Relaxed structures from a DFT study of these cases:
- I in place of one Si atom in the top plane of the Si-terminated ZrSi2(021) surface; axes c < a < b
- I in place of one Si atom 0.4 Å below the Si-terminated ZrSi2(021) surface; axes c < a < b
- I in place of one Si atom 5.3 Å below the Si-terminated ZrSi2(021) surface; axes c < a < b
- I in place of one Si atom 5.6 Å below the Si-terminated ZrSi2(021) surface; axes c < a < b

They can include metastable forms, forms that only their symmetry keeps from distorting, and reference structures, such as a clean host or a free molecule. Many lattices were held, and may come from another functional. Learned potentials proposed many of the starting structures, and made any amorphous part.

A slab (1 I, 31 Si and 16 Zr atoms), relaxed in rev-vdW-DF2 with the first 16 atoms held:
48
Lattice="8.4584 0 0 -1.6152 7.2137 0 0 0 25.7" pbc="T T F"
Si 7.926 1.775 5.5
Si 7.119 5.381 5.5
Si 4.59 1.028 5.852
Si 3.782 4.634 5.852
Zr 1.922 0.43 6.544
Zr 1.115 4.037 6.544
Zr 6.049 3.248 6.8
Zr 5.241 6.855 6.8
Si 3.381 2.651 7.493
Si 2.574 6.258 7.493
Si 0.045 1.904 7.844
Si -0.763 5.511 7.844
Si 6.331 1.417 8.789
Si 5.524 5.024 8.789
Si 2.995 0.67 9.141
Si 2.187 4.277 9.141
Zr 0.327 0.073 9.842
Zr -0.479 3.681 9.843
Zr 4.462 2.892 10.139
Zr 3.655 6.501 10.139
Si 1.799 2.298 10.802
Si 0.992 5.906 10.801
Si 6.895 1.545 11.131
Si 6.079 5.15 11.133
Si 4.751 1.065 12.117
Si 3.919 4.666 12.12
Si 1.399 0.315 12.462
Si 0.597 3.923 12.456
Zr 6.388 3.323 13.112
Zr 5.574 6.935 13.116
Zr 2.877 2.519 13.436
Zr 2.058 6.165 13.437
Si 0.209 1.939 14.09
Si -0.604 5.552 14.088
Si 4.565 4.808 14.449
Si 5.349 1.204 14.475
Si 2.403 4.323 15.395
Si 3.299 0.742 15.594
Si 7.445 3.546 15.794
Si 6.631 7.185 15.762
Zr 4.761 3.006 16.407
Zr 3.977 6.531 16.406
Zr 1.264 2.183 16.717
Zr 0.473 5.784 16.706
Si 6.312 5.191 17.223
Si 7.062 1.59 17.267
Si 2.649 4.378 17.733
I 1.823 0.409 19.02

A slab (1 I, 31 Si and 16 Zr atoms), relaxed in rev-vdW-DF2 with the first 16 atoms held:
48
Lattice="8.4584 0 0 -1.6152 7.2137 0 0 0 25.7" pbc="T T F"
Si 7.926 1.775 5.5
Si 7.119 5.381 5.5
Si 4.59 1.028 5.852
Si 3.782 4.634 5.852
Zr 1.922 0.43 6.544
Zr 1.115 4.037 6.544
Zr 6.049 3.248 6.8
Zr 5.241 6.855 6.8
Si 3.381 2.651 7.493
Si 2.574 6.258 7.493
Si 0.045 1.904 7.844
Si -0.763 5.511 7.844
Si 6.331 1.417 8.789
Si 5.524 5.024 8.789
Si 2.995 0.67 9.141
Si 2.187 4.277 9.141
Zr 0.323 0.073 9.846
Zr -0.486 3.68 9.848
Zr 4.457 2.896 10.145
Zr 3.655 6.498 10.144
Si 1.792 2.296 10.803
Si 0.985 5.907 10.8
Si 6.891 1.544 11.132
Si 6.075 5.151 11.135
Si 4.754 1.067 12.137
Si 3.928 4.669 12.127
Si 1.4 0.32 12.429
Si 0.594 3.919 12.429
Zr 6.37 3.324 13.113
Zr 5.565 6.931 13.113
Zr 2.857 2.531 13.433
Zr 2.067 6.154 13.413
Si 0.155 1.931 14.136
Si -0.603 5.55 14.076
Si 5.361 1.205 14.511
Si 4.54 4.809 14.495
Si 3.196 0.727 15.422
Si 2.36 4.312 15.404
Si 7.464 3.677 15.675
Si 6.708 7.078 15.667
Zr 4.735 2.991 16.49
Zr 3.925 6.532 16.501
Zr 1.253 2.182 16.659
Zr 0.499 5.794 16.668
Si 6.354 5.217 17.296
Si 2.645 4.361 17.73
Si 3.414 0.791 17.761
I 6.926 1.553 18.16

A slab (1 I, 31 Si and 16 Zr atoms), relaxed in rev-vdW-DF2 with the first 16 atoms held:
48
Lattice="8.4584 0 0 -1.6152 7.2137 0 0 0 25.7" pbc="T T F"
Si 7.926 1.775 5.5
Si 7.119 5.381 5.5
Si 4.59 1.028 5.852
Si 3.782 4.634 5.852
Zr 1.922 0.43 6.544
Zr 1.115 4.037 6.544
Zr 6.049 3.248 6.8
Zr 5.241 6.855 6.8
Si 3.381 2.651 7.493
Si 2.574 6.258 7.493
Si 0.045 1.904 7.844
Si -0.763 5.511 7.844
Si 6.331 1.417 8.789
Si 5.524 5.024 8.789
Si 2.995 0.67 9.141
Si 2.187 4.277 9.141
Zr 0.326 0.072 9.835
Zr -0.508 3.674 9.867
Zr 4.462 2.89 10.182
Zr 3.646 6.504 10.176
Si 1.817 2.446 10.693
Si 1.07 5.777 10.697
Si 6.851 1.526 11.154
Si 6.042 5.15 11.152
Si 4.749 1.058 12.219
Si 3.939 4.68 12.201
I 1.355 0.306 12.545
Si 0.552 3.914 12.503
Zr 6.328 3.312 13.158
Zr 5.49 6.911 13.213
Zr 2.835 2.587 13.486
Zr 2.04 6.086 13.494
Si 0.028 2.115 14.342
Si -0.691 5.314 14.343
Si 5.361 1.22 14.597
Si 4.556 4.794 14.598
Si 3.184 0.717 15.492
Si 2.361 4.315 15.496
Si 6.558 7.153 15.888
Si 7.317 3.535 16.092
Zr 3.848 6.546 16.538
Zr 4.638 2.937 16.561
Zr 1.243 2.155 16.748
Zr 0.431 5.788 16.747
Si 7.083 1.504 17.475
Si 6.243 5.262 17.481
Si 3.396 0.757 17.837
Si 2.578 4.37 17.83

A slab (1 I, 31 Si and 16 Zr atoms), relaxed in rev-vdW-DF2 with the first 16 atoms held:
48
Lattice="8.4584 0 0 -1.6152 7.2137 0 0 0 25.7" pbc="T T F"
Si 7.926 1.775 5.5
Si 7.119 5.381 5.5
Si 4.59 1.028 5.852
Si 3.782 4.634 5.852
Zr 1.922 0.43 6.544
Zr 1.115 4.037 6.544
Zr 6.049 3.248 6.8
Zr 5.241 6.855 6.8
Si 3.381 2.651 7.493
Si 2.574 6.258 7.493
Si 0.045 1.904 7.844
Si -0.763 5.511 7.844
Si 6.331 1.417 8.789
Si 5.524 5.024 8.789
Si 2.995 0.67 9.141
Si 2.187 4.277 9.141
Zr 0.343 0.045 9.833
Zr -0.486 3.71 9.83
Zr 4.443 2.92 10.113
Zr 3.649 6.468 10.115
Si 1.77 2.308 10.806
Si 0.971 5.887 10.797
Si 7.285 1.63 11.227
Si 6.065 5.145 11.152
Si 3.913 4.667 12.153
I 4.711 1.053 12.262
Si 1.34 0.29 12.494
Si 0.521 3.912 12.481
Zr 6.358 3.312 13.167
Zr 5.562 6.922 13.164
Zr 2.736 2.591 13.483
Zr 1.947 6.035 13.495
Si 0.194 1.932 14.133
Si -0.674 5.529 14.145
Si 4.495 4.795 14.543
Si 6.059 1.353 15.058
Si 3.397 0.76 15.423
Si 2.351 4.311 15.503
Si 7.417 3.581 15.919
Si 6.615 7.129 15.916
Zr 4.669 2.994 16.573
Zr 3.879 6.498 16.576
Zr 1.275 2.139 16.657
Zr 0.464 5.813 16.68
Si 7.092 1.578 17.441
Si 6.311 5.187 17.433
Si 3.389 0.763 17.786
Si 2.557 4.354 17.834
